Relaxed point defects in MgHf3N (Cmcm)

Each is one defect in a periodic cell, named by the atoms that it adds and removes. Nearby atoms may have rearranged, and its site needn't be the most stable one. Unless it was free, the lattice is the bulk crystal's, which may come from another functional.

One interstitial N atom (Hf42Mg14N15), relaxed in r2SCAN with the lattice free:
71
Lattice="0 -0.0055 9.1862 11.419 5.9274 -0.0036 22.8381 23.7094 -0.0145" pbc="T T T"
Hf 9.777 7.354 0.246
Hf 17.949 13.311 0.243
Hf 19.563 19.239 0.24
Hf 27.735 25.136 0.235
Hf 1.627 1.516 0.317
Hf 14.684 13.317 0.254
Hf 22.828 19.245 0.251
N 13.046 9.483 0.994
Hf 13.046 11.41 2.24
Mg 3.28 2.993 2.286
Hf 8.139 5.608 2.278
Mg 11.393 8.921 2.282
Hf 16.326 11.543 2.269
Mg 16.325 14.863 2.271
Mg 19.576 14.853 2.273
Hf 17.953 17.463 2.27
Hf 21.186 17.47 2.265
Mg 21.186 20.791 2.267
Mg 24.465 20.802 2.259
Hf 22.834 23.381 2.261
Hf 26.097 23.381 2.261
Mg 29.354 26.708 2.266
Hf 1.627 1.431 4.299
Hf 9.784 7.37 4.298
Hf 14.678 13.306 4.274
Hf 17.94 13.303 4.298
Hf 19.572 19.231 4.294
Hf 22.833 19.234 4.27
Hf 27.728 25.152 4.287
N 13.046 11.856 4.537
N 8.157 5.916 4.575
N 16.3 11.853 4.565
N 17.936 17.771 4.567
N 21.211 17.78 4.561
N 22.833 23.691 4.564
N 26.097 23.691 4.564
Hf 6.515 4.465 4.848
Hf 11.41 10.394 4.849
Hf 14.683 10.394 4.849
Hf 16.312 16.31 4.847
Hf 19.578 16.319 4.84
Hf 24.465 22.232 4.843
Hf 32.618 28.165 4.84
Mg 13.046 8.833 6.827
Mg 4.874 2.907 6.881
Hf 8.145 6.22 6.869
Hf 11.424 6.247 6.871
Mg 9.799 8.834 6.877
Hf 13.046 12.158 6.854
Hf 16.315 12.156 6.868
Mg 14.68 14.754 6.859
Mg 17.956 14.761 6.865
Hf 17.948 18.075 6.861
Hf 21.196 18.083 6.864
Mg 22.831 20.682 6.856
Hf 26.088 24.029 6.86
Mg 30.974 26.616 6.858
Hf 6.511 4.454 8.907
Hf 11.443 10.374 8.914
Hf 14.65 10.374 8.914
Hf 16.312 16.297 8.882
Hf 19.582 16.308 8.9
Hf 24.465 22.263 8.873
Hf 32.619 28.152 8.875
N 13.046 11.949 9.117
N 22.833 23.686 9.148
N 26.098 23.686 9.148
N 8.152 5.904 9.16
N 16.305 11.852 9.161
N 17.941 17.759 9.153
N 21.206 17.78 9.158
